Relaxed surfaces of Bi3SbS6 (P21/m)

Miller indices refer to the conventional cell with roughly a = 11.9 Å, b = 4.0 Å, c = 12.1 Å, beta = 107.4°. A slab's termination, or an adsorbate's site, needn't be the most stable one. Unless it was free, the lattice is the bulk crystal's, which may come from another functional.

A (10-2) slab (12 Bi, 24 S and 4 Sb atoms), relaxed in r2SCAN+rVV10 with the first 20 atoms held:
40
Lattice="3.9631 0 0 0 22.8063 0 0 0 24.2439" pbc="T T F"
S 2.972 10.153 5.908
S 0.991 6.724 6.354
Sb 2.972 20.938 6.418
S 0.991 22.585 6.533
S 0.991 18.59 6.581
Bi 2.972 16.578 6.801
S 2.972 2.977 6.853
S 0.991 14.687 7.126
Bi 0.991 11.286 7.258
Bi 2.972 7.968 7.775
Bi 0.991 4.565 8.017
Bi 2.972 1.194 8.759
S 2.972 20.735 8.871
S 0.991 9.635 9.161
Bi 0.991 18.842 9.307
S 2.972 12.788 9.356
S 2.972 16.783 9.392
S 2.972 5.84 9.601
Sb 0.991 14.471 9.628
S 0.991 2.457 10.021
S 2.972 22.754 11.656
Sb 2.972 10.903 11.874
S 0.991 19.318 12.01
S 0.991 12.531 12.228
Bi 2.972 6.379 12.29
S 0.991 8.471 12.292
S 2.972 15.653 12.441
S 0.991 4.49 12.71
Bi 0.991 1.123 12.956
Bi 2.972 20.592 13.629
Bi 0.991 17.23 13.874
Bi 2.972 13.94 14.33
S 2.972 10.608 14.415
Bi 0.991 8.713 14.837
S 0.991 22.117 14.834
S 2.972 2.67 15.075
S 2.972 6.681 15.058
Sb 0.991 4.334 15.167
S 2.972 18.483 15.306
S 0.991 15.038 15.71

A (10-2) slab with CO added as an adsorbate (24 Bi, 1 C, 1 O, 48 S and 8 Sb atoms), relaxed in r2SCAN+rVV10 with the first 40 atoms held:
82
Lattice="7.9263 0 0 0 22.8063 0 0 0 24.2439" pbc="T T F"
S 2.972 10.153 5.908
S 6.935 10.153 5.908
S 0.991 6.724 6.354
S 4.954 6.724 6.354
Sb 2.972 20.938 6.418
Sb 6.935 20.938 6.418
S 0.991 22.585 6.533
S 4.954 22.585 6.533
S 0.991 18.59 6.581
S 4.954 18.59 6.581
Bi 2.972 16.578 6.801
Bi 6.935 16.578 6.801
S 2.972 2.977 6.853
S 6.935 2.977 6.853
S 0.991 14.687 7.126
S 4.954 14.687 7.126
Bi 0.991 11.286 7.258
Bi 4.954 11.286 7.258
Bi 2.972 7.968 7.775
Bi 6.935 7.968 7.775
Bi 0.991 4.565 8.017
Bi 4.954 4.565 8.017
Bi 2.972 1.194 8.759
Bi 6.935 1.194 8.759
S 2.972 20.735 8.871
S 6.935 20.735 8.871
S 0.991 9.635 9.161
S 4.954 9.635 9.161
Bi 0.991 18.842 9.307
Bi 4.954 18.842 9.307
S 2.972 12.788 9.356
S 6.935 12.788 9.356
S 2.972 16.783 9.392
S 6.935 16.783 9.392
S 2.972 5.84 9.601
S 6.935 5.84 9.601
Sb 0.991 14.471 9.628
Sb 4.954 14.471 9.628
S 0.991 2.457 10.021
S 4.954 2.457 10.021
S 6.935 22.756 11.649
S 2.972 22.747 11.657
Sb 2.972 10.902 11.871
Sb 6.935 10.903 11.87
S 0.999 19.323 12.009
S 4.944 19.323 12.009
S 0.991 12.529 12.225
S 4.954 12.529 12.225
Bi 2.973 6.378 12.292
Bi 6.936 6.377 12.292
S 0.992 8.467 12.291
S 4.955 8.467 12.292
S 2.972 15.646 12.436
S 6.935 15.646 12.434
S 0.992 4.486 12.713
S 4.955 4.486 12.713
Bi 0.99 1.126 12.947
Bi 4.953 1.126 12.947
Bi 2.971 20.594 13.648
Bi 6.934 20.587 13.615
Bi 0.991 17.229 13.867
Bi 4.951 17.229 13.866
Bi 2.971 13.94 14.329
Bi 6.935 13.941 14.328
S 2.973 10.606 14.414
S 6.936 10.606 14.414
Bi 0.992 8.713 14.836
Bi 4.955 8.711 14.836
S 0.98 22.121 14.829
S 4.963 22.121 14.829
S 2.973 2.664 15.076
S 6.937 2.665 15.079
S 2.974 6.679 15.059
S 6.936 6.679 15.059
Sb 0.992 4.329 15.17
Sb 4.955 4.33 15.169
S 2.972 18.47 15.302
S 6.935 18.483 15.295
S 0.99 15.041 15.706
S 4.954 15.041 15.706
C 2.972 21.894 17.637
O 2.971 0.129 18.07

A (10-2) slab (24 Bi, 48 S and 8 Sb atoms), relaxed in HSE06+D4 with the first 40 atoms held:
80
Lattice="7.9263 0 0 0 22.8063 0 0 0 24.2439" pbc="T T F"
S 2.972 10.153 5.908
S 6.935 10.153 5.908
S 0.991 6.724 6.354
S 4.954 6.724 6.354
Sb 2.972 20.938 6.418
Sb 6.935 20.938 6.418
S 0.991 22.585 6.533
S 4.954 22.585 6.533
S 0.991 18.59 6.581
S 4.954 18.59 6.581
Bi 2.972 16.578 6.801
Bi 6.935 16.578 6.801
S 2.972 2.977 6.853
S 6.935 2.977 6.853
S 0.991 14.687 7.126
S 4.954 14.687 7.126
Bi 0.991 11.286 7.258
Bi 4.954 11.286 7.258
Bi 2.972 7.968 7.775
Bi 6.935 7.968 7.775
Bi 0.991 4.565 8.017
Bi 4.954 4.565 8.017
Bi 2.972 1.194 8.759
Bi 6.935 1.194 8.759
S 2.972 20.735 8.871
S 6.935 20.735 8.871
S 0.991 9.635 9.161
S 4.954 9.635 9.161
Bi 0.991 18.842 9.307
Bi 4.954 18.842 9.307
S 2.972 12.788 9.356
S 6.935 12.788 9.356
S 2.972 16.783 9.392
S 6.935 16.783 9.392
S 2.972 5.84 9.601
S 6.935 5.84 9.601
Sb 0.991 14.471 9.628
Sb 4.954 14.471 9.628
S 0.991 2.457 10.021
S 4.954 2.457 10.021
S 2.972 22.771 11.62
S 6.935 22.771 11.62
Sb 2.972 10.888 11.74
Sb 6.935 10.888 11.74
S 0.991 19.34 11.963
S 4.954 19.34 11.963
S 0.991 12.491 12.116
S 4.954 12.491 12.116
Bi 2.972 6.411 12.244
Bi 6.935 6.411 12.244
S 0.991 8.491 12.201
S 4.954 8.491 12.201
S 2.972 15.644 12.295
S 6.935 15.644 12.295
S 0.991 4.543 12.634
S 4.954 4.543 12.634
Bi 0.991 1.122 12.901
Bi 4.954 1.122 12.901
Bi 2.972 20.591 13.555
Bi 6.935 20.591 13.555
Bi 0.991 17.206 13.736
Bi 4.954 17.206 13.736
Bi 2.972 13.923 14.153
Bi 6.935 13.923 14.153
S 2.972 10.607 14.277
S 6.935 10.607 14.277
Bi 0.991 8.747 14.723
Bi 4.954 8.747 14.723
S 0.991 22.103 14.749
S 4.954 22.103 14.749
S 2.972 2.744 14.964
S 6.935 2.744 14.964
S 2.972 6.719 14.982
S 6.935 6.719 14.982
Sb 0.991 4.384 15.069
Sb 4.954 4.384 15.069
S 2.972 18.434 15.154
S 6.935 18.434 15.154
S 0.991 14.999 15.525
S 4.954 14.999 15.525
